Relaxed structures: P-3m1 MgAl2C2(0001) on P4mm BaTiO3(100)

5 cells of MgAl2C2(0001) on 3 of BaTiO3(100), with [1-100] along [011]; the film is strained by +1.1% and −2.9% in the plane and +0.5% along its normal. The learned potential PET-MAD placed the film on the substrate, for up to three pairs of terminations. DFT then relaxed up to 6 Å on each side of the interface, with the rest of the substrate held and the rest of the film rigid, and the same atoms of each slab alone.

The interface (40 Al, 15 Ba, 40 C, 20 Mg, 45 O and 15 Ti atoms), relaxed in r2SCAN+rVV10:
175
Lattice="3.9762 4.0379 0 -7.9523 4.0379 0 0 0 56" pbc="T T F"
O -1.995 1.968 7.318
O -5.971 6.006 7.318
O -1.995 6.006 7.318
Ba 0.01 0.02 7.363
Ba -3.967 4.058 7.363
Ba 0.01 4.058 7.363
O -0.008 1.98 9.229
Ti -1.972 2.074 9.211
Ti 2.004 2.074 9.211
O -5.966 3.969 9.221
O -1.99 3.969 9.221
O 1.986 3.969 9.221
O -3.985 6.018 9.229
O -0.009 6.018 9.229
Ti -1.972 6.112 9.211
Ba 0.004 0.014 11.268
O -1.99 1.972 11.258
Ba -3.973 4.052 11.268
Ba 0.004 4.052 11.268
O -5.966 6.01 11.258
O -1.99 6.01 11.258
O 0 1.974 13.229
Ti -1.988 2.087 13.229
Ti 1.988 2.087 13.229
O -5.964 3.953 13.229
O -1.988 3.953 13.229
O 1.988 3.953 13.229
O -3.976 6.012 13.229
O 0 6.012 13.229
Ti -1.988 6.125 13.229
Ba 0 0.013 15.217
O -1.988 1.974 15.217
Ba -3.976 4.051 15.217
Ba 0 4.051 15.217
O -5.964 6.012 15.217
O -1.988 6.012 15.217
O 0 1.974 17.205
Ti -1.988 2.087 17.205
Ti 1.988 2.087 17.205
O -5.964 3.953 17.205
O -1.988 3.953 17.205
O 1.988 3.953 17.205
O -3.976 6.012 17.205
O 0 6.012 17.205
Ti -1.988 6.125 17.205
Ba 0 0.013 19.193
O -1.988 1.974 19.193
Ba -3.976 4.051 19.193
Ba 0 4.051 19.193
O -5.964 6.012 19.193
O -1.988 6.012 19.193
O -3.913 6 21.142
Ti -2.032 6.108 21.106
O 0.032 1.987 21.216
Ti -2.04 2.083 21.227
Ti 1.953 2.102 21.215
O -5.942 3.921 21.196
O -1.991 3.965 21.228
O 1.994 3.959 21.163
O -0.002 6.004 21.202
Ba -0.012 0.016 23.011
O -2.033 1.923 23.141
O -5.781 6.013 23.105
Ba -3.934 3.962 23.246
Ba -0.062 4.107 23.262
O -2.077 6.05 23.298
O 0.141 1.979 24.814
Ti -2.193 6.317 25.138
O 1.823 3.96 25.191
O -6.398 4.094 25.245
Ti -5.922 6.092 25.224
Ti -1.564 1.825 25.28
O -4.009 5.641 25.333
O -1.922 3.633 25.451
O -0.432 6.143 25.507
Al -7.204 4.551 27.042
Al 1.45 3.997 27.12
Al -3.991 5.414 27.213
C -1.133 1.396 27.317
C 2.024 2.058 27.324
Al -1.69 3.447 27.276
Al -0.614 6.309 27.333
C -2.64 6.799 27.75
C -0.222 4.486 28.027
C -3.488 3.707 28.061
Mg 0.213 2.628 29.249
Mg -2.943 1.772 29.372
Mg -5.29 4.018 29.37
Mg -2.157 4.997 29.383
Mg -4.423 7.281 29.375
C -1.615 2.97 30.936
C 1.582 3.784 30.886
C -7.177 4.587 30.859
C -4.01 5.423 30.937
C -0.831 6.219 30.969
Al -1.065 1.122 31.361
Al -3.459 3.553 31.387
Al -0.276 4.351 31.363
Al -5.859 5.968 31.364
Al -2.663 6.776 31.422
Al -1.618 2.977 33.124
Al 1.563 3.785 33.124
Al -7.184 4.592 33.124
Al -4.003 5.4 33.124
Al -0.822 6.208 33.124
C -1.078 1.117 33.593
C -3.463 3.54 33.593
C -0.282 4.348 33.593
C -5.849 5.963 33.593
C -2.668 6.771 33.593
Mg -2.941 1.636 35.153
Mg 0.24 2.444 35.153
Mg -5.327 4.059 35.153
Mg -2.146 4.866 35.153
Mg -4.532 7.289 35.153
C -1.624 2.963 36.712
C 1.557 3.771 36.712
C -7.191 4.579 36.712
C -4.01 5.386 36.712
C -0.829 6.194 36.712
Al -1.084 1.104 37.181
Al -3.47 3.526 37.181
Al -0.289 4.334 37.181
Al -5.855 5.949 37.181
Al -2.674 6.757 37.181
Al -1.618 2.977 38.916
Al 1.563 3.785 38.916
Al -7.184 4.592 38.916
Al -4.003 5.4 38.916
Al -0.822 6.208 38.916
C -1.078 1.117 39.385
C -3.463 3.54 39.385
C -0.282 4.348 39.385
C -5.849 5.963 39.385
C -2.668 6.771 39.385
Mg -2.941 1.636 40.944
Mg 0.24 2.444 40.944
Mg -5.327 4.059 40.944
Mg -2.146 4.866 40.944
Mg -4.532 7.289 40.944
C -1.624 2.963 42.503
C 1.557 3.771 42.503
C -7.191 4.579 42.503
C -4.01 5.386 42.503
C -0.829 6.194 42.503
Al -1.084 1.104 42.972
Al -3.47 3.526 42.972
Al -0.289 4.334 42.972
Al -5.855 5.949 42.972
Al -2.674 6.757 42.972
Al -1.628 2.954 44.713
Al 1.553 3.762 44.713
Al -7.194 4.569 44.713
Al -4.013 5.377 44.713
Al -0.832 6.185 44.713
C -1.087 1.094 45.177
C -3.472 3.517 45.177
C -0.291 4.325 45.177
C -5.858 5.94 45.177
C -2.677 6.747 45.177
Mg -2.972 1.56 46.741
Mg 0.209 2.368 46.741
Mg -5.357 3.983 46.741
Mg -2.177 4.79 46.741
Mg -4.562 7.213 46.741
C -1.671 2.84 48.325
C 1.51 3.648 48.325
C -7.238 4.455 48.325
C -4.057 5.263 48.325
C -0.876 6.071 48.325
Al -1.133 0.975 48.767
Al -3.518 3.398 48.767
Al -0.337 4.205 48.767
Al -5.904 5.821 48.767
Al -2.723 6.628 48.767

The strained slab of P-3m1 MgAl2C2(0001) alone (40 Al, 40 C and 20 Mg atoms), relaxed in r2SCAN+rVV10:
100
Lattice="3.9762 4.0379 0 -7.9523 4.0379 0 0 0 34.56" pbc="T T F"
Al -1.554 3.087 6.569
Al 1.627 3.894 6.569
Al -7.121 4.702 6.569
Al -3.94 5.509 6.569
Al -0.759 6.317 6.569
C -1.016 1.222 7.003
C -3.401 3.644 7.003
C -0.22 4.452 7.003
C -5.787 6.067 7.003
C -2.606 6.875 7.003
Mg -2.898 1.688 8.581
Mg 0.283 2.496 8.581
Mg -5.284 4.111 8.581
Mg -2.103 4.918 8.581
Mg -4.488 7.341 8.581
C -1.601 2.956 10.149
C 1.581 3.764 10.149
C -7.167 4.571 10.149
C -3.986 5.378 10.149
C -0.805 6.186 10.149
Al -1.059 1.098 10.615
Al -3.445 3.52 10.615
Al -0.264 4.328 10.615
Al -5.831 5.943 10.615
Al -2.65 6.751 10.615
Al -1.602 2.951 12.356
Al 1.579 3.758 12.356
Al -7.169 4.566 12.356
Al -3.988 5.373 12.356
Al -0.807 6.181 12.356
C -1.062 1.091 12.825
C -3.448 3.514 12.825
C -0.267 4.321 12.825
C -5.834 5.936 12.825
C -2.653 6.744 12.825
Mg -2.926 1.609 14.384
Mg 0.255 2.417 14.384
Mg -5.312 4.032 14.384
Mg -2.131 4.84 14.384
Mg -4.517 7.263 14.384
C -1.609 2.937 15.944
C 1.572 3.744 15.944
C -7.176 4.552 15.944
C -3.995 5.359 15.944
C -0.814 6.167 15.944
Al -1.069 1.077 16.413
Al -3.454 3.5 16.413
Al -0.273 4.307 16.413
Al -5.84 5.923 16.413
Al -2.659 6.73 16.413
Al -1.602 2.951 18.147
Al 1.579 3.758 18.147
Al -7.169 4.566 18.147
Al -3.988 5.373 18.147
Al -0.807 6.181 18.147
C -1.062 1.091 18.616
C -3.448 3.514 18.616
C -0.267 4.321 18.616
C -5.834 5.936 18.616
C -2.653 6.744 18.616
Mg -2.926 1.609 20.176
Mg 0.255 2.417 20.176
Mg -5.312 4.032 20.176
Mg -2.131 4.84 20.176
Mg -4.517 7.263 20.176
C -1.609 2.937 21.735
C 1.572 3.744 21.735
C -7.176 4.552 21.735
C -3.995 5.359 21.735
C -0.814 6.167 21.735
Al -1.069 1.077 22.204
Al -3.454 3.5 22.204
Al -0.273 4.307 22.204
Al -5.84 5.923 22.204
Al -2.659 6.73 22.204
Al -1.613 2.928 23.945
Al 1.568 3.735 23.945
Al -7.179 4.543 23.945
Al -3.998 5.35 23.945
Al -0.817 6.158 23.945
C -1.071 1.068 24.409
C -3.457 3.49 24.409
C -0.276 4.298 24.409
C -5.843 5.913 24.409
C -2.662 6.721 24.409
Mg -2.957 1.534 25.973
Mg 0.224 2.341 25.973
Mg -5.342 3.956 25.973
Mg -2.161 4.764 25.973
Mg -4.547 7.187 25.973
C -1.656 2.814 27.557
C 1.525 3.621 27.557
C -7.223 4.429 27.557
C -4.042 5.236 27.557
C -0.861 6.044 27.557
Al -1.117 0.948 27.999
Al -3.503 3.371 27.999
Al -0.322 4.179 27.999
Al -5.889 5.794 27.999
Al -2.708 6.601 27.999

The interface (40 Al, 15 Ba, 40 C, 20 Mg, 45 O and 15 Ti atoms), relaxed in r2SCAN+rVV10:
175
Lattice="3.9762 4.0379 0 -7.9523 4.0379 0 0 0 56" pbc="T T F"
O 0.096 1.929 7.052
O -5.917 3.887 7.074
O -1.941 3.887 7.074
O 2.035 3.887 7.074
O -3.88 5.967 7.052
O 0.096 5.967 7.052
Ti -2.064 2.096 7.184
Ti 1.912 2.096 7.184
Ti -2.064 6.134 7.184
Ba -3.995 4.047 8.985
Ba -0.019 4.047 8.985
Ba 3.957 4.047 8.985
O -1.966 1.966 9.065
O -5.942 6.004 9.065
O -1.965 6.004 9.065
O 0.048 1.962 11.052
Ti -2.057 2.101 11.07
Ti 1.919 2.101 11.07
O -5.945 3.935 11.055
O -1.969 3.935 11.055
O 2.007 3.935 11.055
O -3.928 6 11.052
O 0.048 6 11.052
Ti -2.057 6.139 11.07
Ba 0 0.013 13.038
O -1.988 1.974 13.038
Ba -3.976 4.051 13.038
Ba 0 4.051 13.038
O -5.964 6.012 13.038
O -1.988 6.012 13.038
O 0 1.974 15.026
Ti -1.988 2.087 15.026
Ti 1.988 2.087 15.026
O -5.964 3.953 15.026
O -1.988 3.953 15.026
O 1.988 3.953 15.026
O -3.976 6.012 15.026
O 0 6.012 15.026
Ti -1.988 6.125 15.026
Ba 0 0.013 17.014
O -1.988 1.974 17.014
Ba -3.976 4.051 17.014
Ba 0 4.051 17.014
O -5.964 6.012 17.014
O -1.988 6.012 17.014
O 0 1.974 19.002
Ti -1.988 2.087 19.002
Ti 1.988 2.087 19.002
O -5.964 3.953 19.002
O -1.988 3.953 19.002
O 1.988 3.953 19.002
O -3.976 6.012 19.002
O 0 6.012 19.002
Ti -1.988 6.125 19.002
O -1.97 1.967 21.02
Ba -7.943 4.039 20.975
Ba -3.978 4.05 20.978
Ba -0.012 4.059 20.975
O -5.974 6.03 21.018
O -1.987 6.002 20.951
O 0.016 1.981 23.002
Ti -2.003 2.066 22.976
Ti 1.971 2.077 22.973
O -1.985 3.929 22.999
O -5.942 4.001 22.986
O 1.996 3.961 22.993
O -3.999 6.019 22.999
O 0.047 6.031 22.985
Ti -2.003 6.128 23.028
O -1.97 6.007 24.817
Ba 0.003 0.003 24.864
Ba -3.989 4.047 24.91
Ba 0 4.035 24.857
O -1.926 1.905 25.139
O 1.911 2.061 25.142
Al -1.707 1.709 27.068
Al 1.706 2.291 27.064
C -0.244 2.938 27.711
C 2.911 3.779 27.693
Al -0.908 4.806 27.733
Al -3.187 7.132 27.735
Al -4.064 3.913 27.931
C -3.473 2.076 27.999
C -5.885 4.537 27.966
C -2.73 5.289 28.226
Mg 0.176 1.192 29.252
Mg 1.208 4.173 29.266
Mg -2.159 3.232 29.629
Mg -4.696 5.816 29.626
Mg -1.485 6.475 29.787
C -1.702 1.402 31.07
C 1.485 2.2 31.078
C -4.138 3.761 31.146
C -0.956 4.601 31.158
C -3.314 6.989 31.167
Al -3.557 1.897 31.588
Al -0.343 2.765 31.564
Al 2.817 3.595 31.559
Al -5.992 4.365 31.579
Al -2.811 5.125 31.624
Al -1.727 1.363 33.331
Al 1.454 2.171 33.331
Al -4.113 3.786 33.331
Al -0.932 4.593 33.331
Al -3.318 7.016 33.331
C -3.573 1.926 33.8
C -0.392 2.734 33.8
C 2.789 3.541 33.8
C -5.958 4.349 33.8
C -2.778 5.157 33.8
Mg 0.13 0.829 35.359
Mg -2.256 3.252 35.359
Mg 0.925 4.06 35.359
Mg -4.641 5.675 35.359
Mg -1.461 6.482 35.359
C -1.734 1.349 36.918
C 1.447 2.157 36.918
C -4.12 3.772 36.918
C -0.939 4.58 36.918
C -3.324 7.002 36.918
Al -3.579 1.912 37.387
Al -0.398 2.72 37.387
Al 2.783 3.527 37.387
Al -5.965 4.335 37.387
Al -2.784 5.143 37.387
Al -1.727 1.363 39.122
Al 1.454 2.171 39.122
Al -4.113 3.786 39.122
Al -0.932 4.593 39.122
Al -3.318 7.016 39.122
C -3.573 1.926 39.591
C -0.392 2.734 39.591
C 2.789 3.541 39.591
C -5.958 4.349 39.591
C -2.778 5.157 39.591
Mg 0.13 0.829 41.15
Mg -2.256 3.252 41.15
Mg 0.925 4.06 41.15
Mg -4.641 5.675 41.15
Mg -1.461 6.482 41.15
C -1.734 1.349 42.71
C 1.447 2.157 42.71
C -4.12 3.772 42.71
C -0.939 4.58 42.71
C -3.324 7.002 42.71
Al -3.579 1.912 43.178
Al -0.398 2.72 43.178
Al 2.783 3.527 43.178
Al -5.965 4.335 43.178
Al -2.784 5.143 43.178
Al -1.737 1.34 44.92
Al 1.444 2.148 44.92
Al -4.123 3.763 44.92
Al -0.942 4.571 44.92
Al -3.328 6.993 44.92
C -3.582 1.903 45.384
C -0.401 2.711 45.384
C 2.78 3.518 45.384
C -5.968 4.326 45.384
C -2.787 5.133 45.384
Mg 0.1 0.753 46.948
Mg -2.286 3.176 46.948
Mg 0.895 3.984 46.948
Mg -4.672 5.599 46.948
Mg -1.491 6.407 46.948
C -1.781 1.226 48.532
C 1.4 2.034 48.532
C -4.167 3.649 48.532
C -0.986 4.457 48.532
C -3.371 6.879 48.532
Al -0.447 2.591 48.973
Al 2.734 3.399 48.973
Al -6.014 4.206 48.973
Al -2.833 5.014 48.973
Al 0.348 5.822 48.973
